Relaxed structures from a DFT study of S on C's site in SiC (P63mc)

They can include metastable forms and reference structures, such as a clean host or a free molecule. Learned potentials proposed many of the starting structures, and made any amorphous part.

A periodic cell (C199SSi200, charge +2), relaxed in HSE06:
400
Lattice="15.3638 0 0 -7.6819 13.3055 0 0 0 20.1123" pbc="T T T"
C 1.536 2.639 1.85
C -0.019 5.334 1.85
C 3.092 5.334 1.85
C 6.145 0 1.885
C 9.218 0 1.884
C 12.291 0 1.885
C -1.536 2.662 1.889
C 4.608 2.662 1.889
C 7.682 2.662 1.885
C 10.754 2.662 1.885
C -3.076 5.325 1.881
C 6.148 5.325 1.881
C 9.218 5.324 1.882
C -4.611 7.984 1.883
C -1.54 7.985 1.881
C 1.536 7.983 1.889
C 4.613 7.985 1.881
C 7.683 7.984 1.883
C -6.146 10.643 1.883
C -3.074 10.644 1.882
C 0 10.645 1.885
C 3.073 10.645 1.885
C 6.147 10.644 1.882
C -7.681 13.302 1.881
C -4.61 13.302 1.881
Si 1.536 4.436 2.205
Si -0.009 1.761 2.497
Si 3.081 1.761 2.497
Si 6.152 1.771 2.512
Si 9.218 1.773 2.512
Si 12.285 1.771 2.512
Si -1.553 4.435 2.497
Si 4.625 4.435 2.497
Si 7.687 4.435 2.508
Si 10.749 4.434 2.508
Si -3.079 7.1 2.509
Si -0.007 7.111 2.497
Si 3.08 7.111 2.497
Si 6.151 7.1 2.509
Si 9.218 7.097 2.511
Si -4.61 9.757 2.511
Si -1.538 9.763 2.508
Si 1.536 9.765 2.512
Si 4.611 9.763 2.508
Si 7.682 9.757 2.511
Si -6.146 12.412 2.509
Si -3.069 12.415 2.508
Si 0.001 12.42 2.512
Si 3.071 12.42 2.512
Si 6.142 12.415 2.508
C -0.017 1.746 4.403
C 3.09 1.746 4.403
C 6.146 1.774 4.405
C 9.218 1.772 4.405
C 12.29 1.774 4.405
C -1.57 4.435 4.403
S 1.536 4.435 4.4
C 4.642 4.435 4.403
C 7.693 4.432 4.403
C 10.743 4.432 4.403
C -3.078 7.099 4.406
C -0.016 7.126 4.403
C 3.089 7.126 4.403
C 6.15 7.099 4.406
C 9.218 7.096 4.405
C -4.609 9.758 4.405
C -1.539 9.769 4.403
C 1.536 9.759 4.405
C 4.612 9.769 4.403
C 7.682 9.758 4.405
C -6.146 12.413 4.406
C -3.064 12.411 4.403
C 0.001 12.42 4.405
C 3.071 12.42 4.405
C 6.137 12.411 4.403
Si 9.218 0 5.029
Si 4.625 2.652 5.04
Si 7.687 2.659 5.03
Si 10.749 2.659 5.03
Si 13.811 2.652 5.041
Si 6.191 5.33 5.033
Si 9.218 5.325 5.03
Si 12.245 5.33 5.033
Si -1.566 8.019 5.033
Si 1.536 8.002 5.04
Si 4.638 8.019 5.033
Si 7.689 7.988 5.031
Si 10.747 7.988 5.031
Si -3.075 10.643 5.03
Si 6.148 10.643 5.03
Si 9.218 10.636 5.031
Si 0 10.651 5.03
Si 3.073 10.651 5.03
Si -4.593 13.263 5.033
Si -1.531 13.303 5.03
Si 4.604 13.303 5.03
Si 7.666 13.263 5.033
Si 1.536 2.38 5.13
Si -0.243 5.463 5.13
Si 3.316 5.463 5.13
C 6.146 0 6.913
C 9.218 0 6.913
C 12.29 0 6.913
C 1.536 2.644 6.945
C 4.612 2.66 6.916
C 7.683 2.661 6.913
C 10.754 2.661 6.913
C 13.824 2.66 6.916
C -0.015 5.331 6.945
C 3.087 5.331 6.945
C 6.151 5.324 6.917
C 9.218 5.322 6.914
C 12.286 5.324 6.917
C -4.61 7.984 6.915
C -1.541 7.987 6.917
C 1.536 7.987 6.916
C 4.613 7.987 6.917
C 7.683 7.984 6.915
C -6.146 10.643 6.915
C -3.073 10.645 6.914
C 0 10.646 6.913
C 3.073 10.646 6.913
C 6.145 10.645 6.914
C -4.608 13.3 6.917
C 7.681 13.3 6.917
Si 7.684 0.886 7.547
Si 10.753 0.886 7.547
Si 9.218 3.548 7.547
Si 9.218 8.871 7.549
Si -1.536 11.532 7.547
Si 1.536 11.534 7.547
Si 4.609 11.532 7.547
Si 1.536 0.852 7.58
Si 4.614 0.88 7.551
Si 13.822 0.88 7.551
Si -0.018 3.538 7.56
Si 3.09 3.538 7.56
Si 6.154 3.548 7.551
Si 12.282 3.548 7.551
Si -1.567 6.227 7.58
Si 1.536 6.23 7.56
Si 4.64 6.227 7.58
Si 7.69 6.213 7.551
Si 10.747 6.213 7.551
Si -3.08 8.876 7.551
Si -0.004 8.879 7.551
Si 3.077 8.879 7.551
Si 6.152 8.876 7.551
Si -4.608 11.523 7.551
Si 7.681 11.523 7.551
C 4.609 0.887 9.437
C 7.682 0.887 9.435
C 10.755 0.887 9.435
C 13.828 0.887 9.437
C 0 3.549 9.437
C 3.072 3.549 9.437
C 6.146 3.549 9.437
C 9.218 3.549 9.435
C 12.291 3.549 9.437
C 1.536 6.209 9.437
C 7.683 6.21 9.438
C 10.753 6.21 9.438
C -3.074 8.871 9.438
C -0.001 8.871 9.437
C 3.073 8.871 9.437
C 6.146 8.871 9.438
C 9.218 8.871 9.437
C -4.609 11.53 9.438
C -1.537 11.532 9.435
C 1.536 11.532 9.435
C 4.609 11.532 9.435
C 7.682 11.53 9.438
C 1.536 0.881 9.451
C -1.542 6.213 9.451
C 4.614 6.213 9.451
Si 6.148 -0.001 10.06
Si 9.218 0 10.059
Si 12.289 -0.001 10.06
Si 1.536 2.659 10.066
Si 4.613 2.659 10.063
Si 7.684 2.66 10.06
Si 10.752 2.66 10.06
Si 13.823 2.659 10.063
Si -0.002 5.324 10.066
Si 3.074 5.324 10.066
Si 6.152 5.321 10.067
Si 9.218 5.322 10.062
Si 12.284 5.321 10.068
Si -4.611 7.984 10.062
Si -1.539 7.99 10.067
Si 1.536 7.988 10.063
Si 4.611 7.99 10.067
Si 7.683 7.984 10.062
Si -6.146 10.643 10.062
Si -3.072 10.645 10.062
Si 0 10.647 10.06
Si 3.072 10.647 10.06
Si 6.144 10.645 10.062
Si -4.605 13.3 10.068
Si 7.677 13.3 10.068
C 3.074 -0.001 11.946
C 6.146 0 11.943
C 9.218 0 11.942
C 12.291 0 11.943
C 15.363 -0.001 11.946
C -1.537 2.661 11.943
C 1.536 2.661 11.944
C 4.609 2.661 11.943
C 7.682 2.661 11.943
C 10.754 2.661 11.943
C 0 5.323 11.944
C 3.073 5.323 11.944
C 6.147 5.322 11.946
C 9.218 5.322 11.944
C 12.289 5.322 11.946
C -4.61 7.984 11.944
C -1.537 7.985 11.946
C 1.536 7.984 11.943
C 4.609 7.985 11.946
C 7.682 7.984 11.944
C -6.146 10.644 11.944
C -3.073 10.645 11.944
C 0 10.645 11.943
C 3.073 10.645 11.943
C 6.145 10.645 11.944
Si -0.001 1.773 12.573
Si 3.074 1.773 12.573
Si 6.147 1.773 12.572
Si 9.218 1.774 12.572
Si 12.289 1.773 12.572
Si -1.538 4.435 12.573
Si 1.536 4.436 12.573
Si 4.611 4.435 12.573
Si 7.684 4.434 12.574
Si 10.753 4.434 12.574
Si -3.074 7.097 12.574
Si -0.001 7.098 12.573
Si 3.073 7.098 12.573
Si 6.147 7.097 12.574
Si 9.218 7.096 12.573
Si -4.609 9.758 12.573
Si -1.536 9.76 12.574
Si 1.536 9.76 12.572
Si 4.609 9.76 12.574
Si 7.682 9.758 12.573
Si -6.146 12.417 12.574
Si -3.071 12.418 12.574
Si 0.001 12.419 12.572
Si 3.072 12.419 12.572
Si 6.143 12.418 12.574
C -0.001 1.774 14.462
C 3.073 1.774 14.462
C 6.146 1.774 14.462
C 9.218 1.774 14.463
C 12.29 1.774 14.462
C -1.537 4.435 14.462
C 1.536 4.436 14.462
C 4.61 4.435 14.462
C 7.683 4.435 14.463
C 10.754 4.435 14.463
C -3.073 7.097 14.463
C 0 7.097 14.462
C 3.073 7.097 14.462
C 6.146 7.097 14.463
C 9.218 7.096 14.463
C -4.609 9.758 14.463
C -1.536 9.759 14.463
C 1.536 9.759 14.462
C 4.609 9.759 14.463
C 7.681 9.758 14.463
C -6.146 12.419 14.463
C -3.072 12.418 14.463
C 0 12.419 14.463
C 3.072 12.419 14.463
C 6.144 12.418 14.463
Si 3.074 -0.001 15.08
Si 6.146 0 15.083
Si 9.218 0 15.083
Si 12.29 0 15.083
Si 15.362 -0.001 15.08
Si 1.536 2.66 15.078
Si 4.611 2.66 15.08
Si 7.683 2.661 15.083
Si 10.754 2.661 15.083
Si 13.825 2.66 15.08
Si -0.001 5.323 15.078
Si 3.074 5.323 15.078
Si 6.147 5.322 15.08
Si 9.218 5.322 15.083
Si 12.289 5.322 15.08
Si -4.61 7.984 15.083
Si -1.537 7.986 15.08
Si 1.536 7.986 15.08
Si 4.61 7.986 15.08
Si 7.682 7.984 15.083
Si -6.146 10.644 15.083
Si -3.073 10.645 15.083
Si 0 10.646 15.083
Si 3.072 10.646 15.083
Si 6.145 10.645 15.083
C 3.075 -0.001 16.967
C 6.146 0 16.97
C 9.218 0 16.97
C 12.29 0 16.97
C 15.362 -0.001 16.967
C 1.536 2.66 16.966
C 4.611 2.66 16.967
C 7.682 2.661 16.97
C 10.754 2.661 16.97
C 13.825 2.66 16.967
C -0.002 5.324 16.966
C 3.074 5.323 16.966
C 6.148 5.322 16.966
C 9.218 5.322 16.969
C 12.288 5.322 16.967
C -4.61 7.984 16.969
C -1.537 7.986 16.966
C 1.536 7.986 16.967
C 4.609 7.986 16.966
C 7.682 7.984 16.969
C -6.146 10.644 16.969
C -3.073 10.645 16.969
C 0 10.645 16.97
C 3.072 10.645 16.97
C 6.145 10.645 16.969
Si 1.536 0.88 17.583
Si 4.61 0.886 17.593
Si 7.682 0.887 17.596
Si 10.754 0.887 17.596
Si 13.826 0.886 17.593
Si -0.003 3.547 17.582
Si 3.076 3.547 17.582
Si 6.147 3.548 17.593
Si 9.218 3.548 17.595
Si 12.289 3.548 17.593
Si -1.543 6.213 17.583
Si 1.536 6.213 17.582
Si 4.615 6.213 17.583
Si 7.683 6.21 17.593
Si 10.753 6.21 17.593
Si -3.074 8.872 17.593
Si -0.001 8.872 17.593
Si 3.073 8.872 17.593
Si 6.147 8.872 17.593
Si 9.218 8.871 17.595
Si -4.609 11.53 17.593
Si -1.536 11.532 17.595
Si 1.536 11.532 17.596
Si 4.609 11.532 17.595
Si 7.681 11.53 17.593
C 1.536 0.874 19.476
C 4.609 0.887 19.49
C 7.682 0.887 19.49
C 10.754 0.887 19.49
C 13.827 0.887 19.49
C -0.002 3.547 19.479
C 3.075 3.547 19.479
C 6.146 3.549 19.49
C 9.218 3.549 19.49
C 12.291 3.549 19.49
C -1.548 6.216 19.476
C 1.536 6.212 19.479
C 4.621 6.216 19.476
C 7.684 6.211 19.488
C 10.753 6.211 19.488
C -3.075 8.872 19.488
C -0.001 8.871 19.489
C 3.073 8.871 19.489
C 6.147 8.872 19.488
C 9.218 8.871 19.489
C -4.609 11.53 19.488
C -1.537 11.532 19.49
C 1.536 11.532 19.49
C 4.609 11.532 19.49
C 7.682 11.53 19.488
Si 6.147 -0.001 20.107
Si 9.218 0 20.108
Si 12.289 -0.001 20.107
Si 1.536 2.641 20.057
Si 4.613 2.659 20.101
Si 7.684 2.66 20.107
Si 10.753 2.66 20.107
Si 13.823 2.659 20.101
Si -0.018 5.333 20.057
Si 3.091 5.333 20.057
Si 6.152 5.323 20.101
Si 9.218 5.323 20.105
Si 12.284 5.323 20.101
Si -4.611 7.984 20.106
Si -1.541 7.989 20.101
Si 1.536 7.988 20.101
Si 4.613 7.989 20.101
Si 7.683 7.984 20.106
Si -6.146 10.643 20.106
Si -3.073 10.645 20.105
Si 0 10.647 20.107
Si 3.072 10.647 20.107
Si 6.145 10.645 20.105
Si -4.607 13.299 20.101
Si 7.679 13.299 20.101

A periodic cell (C199SSi200, charge +1, net moment 1 μB), relaxed in HSE06:
400
Lattice="15.3638 0 0 -7.6819 13.3055 0 0 0 20.1123" pbc="T T T"
Si 6.146 5.323 -0.002
Si -4.61 7.984 -0.002
Si 4.61 7.984 -0.002
Si 7.682 7.984 -0.001
Si -6.146 10.644 -0.002
Si -3.073 10.645 -0.002
Si 3.073 10.645 -0.002
Si 6.146 10.644 -0.002
C 6.145 0 1.884
C 9.218 0 1.884
C 1.538 2.661 1.881
C 4.611 2.662 1.881
C 7.682 2.662 1.884
C 10.752 2.662 1.881
C 13.826 2.661 1.881
C -3.075 5.324 1.882
C 0 5.324 1.881
C 3.075 5.324 1.882
C 6.146 5.323 1.885
C 9.217 5.323 1.885
C -4.61 7.984 1.885
C -1.538 7.985 1.881
C 1.538 7.985 1.881
C 4.61 7.984 1.885
C 7.682 7.984 1.886
C -6.146 10.644 1.885
C -3.073 10.645 1.884
C 0 10.645 1.884
C 3.073 10.645 1.884
C 6.146 10.644 1.885
C -7.682 13.304 1.883
C -4.609 13.304 1.882
C 4.609 13.304 1.882
Si 0 1.772 2.5
Si 3.078 1.771 2.5
Si 6.147 1.774 2.51
Si 9.217 1.774 2.51
Si 12.286 1.771 2.5
Si -1.539 4.437 2.499
Si 1.539 4.437 2.499
Si 4.611 4.436 2.508
Si 7.682 4.436 2.511
Si 10.753 4.436 2.508
Si -3.074 7.098 2.509
Si 0 7.103 2.5
Si 3.074 7.098 2.509
Si 6.146 7.097 2.512
Si 9.218 7.097 2.512
Si -4.609 9.758 2.512
Si -1.537 9.759 2.51
Si 1.537 9.759 2.51
Si 4.609 9.758 2.512
Si 7.682 9.757 2.513
Si -6.145 12.417 2.51
Si -3.072 12.418 2.51
Si 0 12.419 2.51
Si 3.071 12.418 2.51
Si 6.145 12.417 2.51
C 0 1.772 4.396
C 3.083 1.769 4.393
C 6.147 1.773 4.403
C 9.216 1.773 4.403
C 12.281 1.769 4.393
C -1.538 4.437 4.394
C 1.538 4.437 4.395
C 4.611 4.434 4.402
C 7.682 4.435 4.405
C 10.753 4.434 4.402
C -3.073 7.097 4.403
C 0 7.109 4.391
C 3.073 7.097 4.403
C 6.145 7.097 4.406
C 9.218 7.097 4.406
C -4.609 9.758 4.405
C -1.537 9.76 4.402
C 1.536 9.76 4.402
C 4.609 9.758 4.405
C 7.682 9.758 4.406
C -6.145 12.419 4.405
C -3.071 12.418 4.403
C 0 12.42 4.402
C 3.071 12.418 4.403
C 6.145 12.419 4.405
Si 6.147 0 5.023
Si 9.217 0 5.023
Si 1.552 2.653 4.981
Si 4.615 2.661 5.019
Si 7.682 2.661 5.022
Si 10.748 2.661 5.018
Si 13.812 2.653 4.981
Si 0 5.342 4.982
Si 3.078 5.324 5.017
Si 6.147 5.323 5.024
Si 9.217 5.323 5.024
Si 12.286 5.324 5.016
Si -4.61 7.984 5.025
Si -1.539 7.989 5.02
Si 1.538 7.989 5.02
Si 4.61 7.984 5.025
Si 7.682 7.983 5.026
Si -6.146 10.643 5.025
Si -3.072 10.644 5.024
Si 0 10.647 5.021
Si 3.072 10.644 5.024
Si 6.145 10.643 5.025
Si -4.605 13.301 5.019
Si 4.605 13.301 5.019
Si 7.682 13.302 5.02
C 0 0.001 6.916
C 3.076 -0.001 6.91
C 6.147 0 6.911
C 9.217 0 6.911
C 12.288 -0.001 6.91
C 1.554 2.652 6.882
C 4.612 2.659 6.909
C 7.682 2.66 6.91
C 10.752 2.659 6.909
C 13.81 2.652 6.882
C 0 5.343 6.879
C 3.075 5.321 6.908
C 6.146 5.322 6.912
C 9.218 5.322 6.912
C 12.289 5.321 6.908
C -4.608 7.984 6.913
C -1.535 7.987 6.907
C 1.535 7.987 6.907
C 4.608 7.984 6.913
C 7.682 7.984 6.913
C -6.145 10.644 6.913
C -3.071 10.645 6.91
C 0 10.648 6.906
C 3.071 10.645 6.91
C 6.145 10.644 6.913
Si 0 3.55 7.275
Si 1.542 0.875 7.529
Si 4.615 0.884 7.539
Si 7.682 0.887 7.54
Si 10.749 0.884 7.539
Si 13.821 0.875 7.529
Si 6.15 3.549 7.538
Si 9.214 3.549 7.538
Si 3.087 3.551 7.528
Si 12.277 3.551 7.528
Si -1.548 6.219 7.529
Si 1.548 6.219 7.529
Si 4.613 6.212 7.541
Si 7.682 6.211 7.541
Si 10.75 6.212 7.541
Si -3.073 8.874 7.545
Si 0 8.879 7.539
Si 3.073 8.874 7.545
Si 6.145 8.869 7.542
Si 9.218 8.869 7.542
Si -4.606 11.526 7.539
Si -1.535 11.531 7.541
Si 1.535 11.531 7.541
Si 4.606 11.526 7.539
Si 7.682 11.525 7.541
C 1.552 0.856 9.431
C 4.614 0.884 9.434
C 7.682 0.888 9.433
C 10.749 0.884 9.434
C 13.812 0.856 9.431
C 3.105 3.546 9.431
C 12.259 3.546 9.431
C 6.156 3.551 9.431
C 9.208 3.551 9.431
C -1.581 6.238 9.416
C 1.581 6.238 9.416
C 4.613 6.209 9.433
C 7.682 6.21 9.433
C 10.751 6.209 9.433
C -3.076 8.881 9.436
C 0 8.889 9.425
C 3.076 8.881 9.436
C 6.146 8.869 9.433
C 9.218 8.869 9.433
C -4.606 11.521 9.431
C -1.537 11.534 9.433
C 1.537 11.534 9.433
C 4.606 11.521 9.431
C 7.682 11.529 9.434
S 0 3.596 9.455
Si 1.759 2.53 10.149
Si 13.605 2.53 10.149
Si 4.647 2.654 10.061
Si 7.682 2.659 10.058
Si 10.716 2.654 10.061
Si 3.085 5.331 10.064
Si 6.149 5.326 10.058
Si 9.214 5.326 10.058
Si 12.278 5.331 10.064
Si -4.608 7.987 10.057
Si -1.531 8.009 10.072
Si 1.53 8.009 10.072
Si 4.607 7.987 10.057
Si 7.682 7.983 10.057
Si -3.07 10.643 10.058
Si 3.07 10.643 10.058
Si 6.144 10.638 10.057
Si 9.22 10.638 10.057
Si 0 10.652 10.056
Si -4.583 13.273 10.061
Si -1.53 13.301 10.059
Si 1.53 13.301 10.059
Si 4.582 13.273 10.061
Si 7.682 13.289 10.066
Si 0 5.782 10.227
C 6.147 0 11.944
C 9.217 0 11.944
C 4.616 2.66 11.946
C 7.682 2.661 11.942
C 10.748 2.66 11.946
C -3.073 5.323 11.944
C 3.073 5.323 11.944
C 6.146 5.322 11.942
C 9.217 5.322 11.942
C 4.612 7.983 11.942
C 7.682 7.983 11.941
C 10.752 7.983 11.942
C -6.145 10.643 11.942
C -3.074 10.648 11.943
C 0 10.645 11.944
C 3.073 10.648 11.943
C 6.145 10.643 11.942
C -4.604 13.301 11.945
C 4.604 13.301 11.945
C 7.682 13.302 11.944
C 1.554 2.648 11.971
C 13.81 2.649 11.971
C 0 5.319 12.003
C -1.551 7.997 11.955
C 1.551 7.997 11.955
Si 0 1.761 12.584
Si 3.101 1.757 12.601
Si 6.152 1.772 12.578
Si 9.211 1.772 12.578
Si 12.263 1.757 12.601
Si -1.545 4.439 12.588
Si 1.545 4.439 12.588
Si 4.614 4.436 12.576
Si 7.682 4.436 12.574
Si 10.75 4.436 12.576
Si -3.076 7.106 12.579
Si 0 7.127 12.572
Si 3.076 7.106 12.579
Si 6.146 7.097 12.571
Si 9.217 7.097 12.571
Si -4.607 9.756 12.573
Si -1.541 9.763 12.58
Si 1.541 9.763 12.58
Si 4.606 9.756 12.573
Si 7.682 9.756 12.572
Si -6.142 12.411 12.576
Si -3.067 12.414 12.577
Si 0 12.417 12.575
Si 3.067 12.414 12.577
Si 6.142 12.411 12.576
C 0 1.775 14.465
C 3.078 1.771 14.477
C 6.147 1.774 14.466
C 9.217 1.774 14.466
C 12.286 1.771 14.477
C -1.54 4.434 14.47
C 1.539 4.434 14.47
C 4.61 4.435 14.465
C 7.682 4.435 14.463
C 10.754 4.435 14.465
C -3.073 7.096 14.467
C 0 7.107 14.47
C 3.073 7.096 14.467
C 6.146 7.097 14.462
C 9.218 7.097 14.462
C -4.609 9.758 14.463
C -1.536 9.762 14.469
C 1.536 9.762 14.469
C 4.608 9.758 14.463
C 7.682 9.758 14.462
C -6.145 12.419 14.464
C -3.072 12.418 14.466
C 0 12.42 14.465
C 3.072 12.418 14.466
C 6.145 12.419 14.464
Si 6.147 -0.001 15.088
Si 9.217 -0.001 15.088
Si 1.538 2.662 15.091
Si 4.615 2.663 15.092
Si 7.682 2.662 15.088
Si 10.749 2.663 15.092
Si 13.825 2.662 15.091
Si 0 5.33 15.085
Si 3.076 5.324 15.09
Si 6.147 5.324 15.086
Si 9.217 5.324 15.086
Si 12.288 5.324 15.09
Si -4.61 7.984 15.086
Si -1.536 7.987 15.089
Si 1.536 7.987 15.089
Si 4.61 7.984 15.086
Si 7.682 7.983 15.085
Si -6.145 10.642 15.086
Si -3.073 10.644 15.088
Si 0 10.647 15.09
Si 3.072 10.644 15.088
Si 6.145 10.642 15.086
Si -4.607 13.3 15.092
Si 4.607 13.3 15.092
Si 7.682 13.303 15.088
C 0 0 16.971
C 3.073 -0.001 16.974
C 6.146 0 16.972
C 9.218 0 16.972
C 12.291 -0.001 16.974
C -1.537 2.661 16.972
C 1.536 2.661 16.972
C 4.61 2.662 16.974
C 7.682 2.662 16.971
C 10.753 2.662 16.974
C -3.074 5.323 16.973
C 0 5.323 16.97
C 3.074 5.323 16.973
C 6.146 5.323 16.97
C 9.218 5.323 16.97
C -4.61 7.984 16.971
C -1.538 7.985 16.973
C 1.538 7.985 16.973
C 4.61 7.984 16.971
C 7.682 7.984 16.97
C -6.146 10.644 16.97
C -3.074 10.645 16.972
C 0 10.646 16.973
C 3.073 10.645 16.972
C 6.146 10.644 16.97
Si 1.536 0.886 17.6
Si 4.61 0.887 17.6
Si 7.682 0.887 17.6
Si 10.754 0.887 17.6
Si 13.827 0.886 17.6
Si 0 3.55 17.599
Si 3.074 3.549 17.6
Si 6.147 3.55 17.6
Si 9.217 3.55 17.6
Si 12.29 3.549 17.6
Si -1.537 6.211 17.599
Si 1.537 6.211 17.599
Si 4.61 6.211 17.6
Si 7.682 6.21 17.599
Si 10.753 6.211 17.6
Si -3.074 8.871 17.6
Si 0 8.871 17.6
Si 3.074 8.871 17.6
Si 6.146 8.87 17.599
Si 9.218 8.87 17.599
Si -4.61 11.53 17.601
Si -1.537 11.531 17.6
Si 1.536 11.531 17.6
Si 4.609 11.53 17.601
Si 7.682 11.53 17.599
C 1.536 0.887 19.49
C 4.609 0.887 19.491
C 7.682 0.888 19.491
C 10.755 0.887 19.491
C 13.827 0.887 19.49
C 0 3.549 19.489
C 3.073 3.549 19.49
C 6.146 3.549 19.49
C 9.217 3.549 19.49
C 12.29 3.549 19.49
C -1.537 6.21 19.489
C 1.537 6.21 19.489
C 4.61 6.21 19.49
C 7.682 6.21 19.49
C 10.753 6.21 19.49
C -3.074 8.871 19.491
C 0 8.871 19.491
C 3.074 8.871 19.491
C 6.146 8.871 19.491
C 9.218 8.871 19.491
C -4.61 11.531 19.491
C -1.537 11.532 19.491
C 1.537 11.532 19.491
C 4.61 11.531 19.491
C 7.682 11.531 19.49
Si 6.146 0 20.11
Si 9.218 0 20.11
Si -1.537 2.661 20.106
Si 1.537 2.661 20.106
Si 4.611 2.662 20.108
Si 7.682 2.662 20.11
Si 10.753 2.662 20.108
Si -3.074 5.324 20.107
Si 0 5.324 20.106
Si 3.074 5.324 20.107
Si 9.217 5.323 20.11
Si -1.538 7.985 20.108
Si 1.537 7.985 20.108
Si 0 10.645 20.11
Si -7.682 13.304 20.108
Si -4.609 13.304 20.108
Si 4.609 13.304 20.108
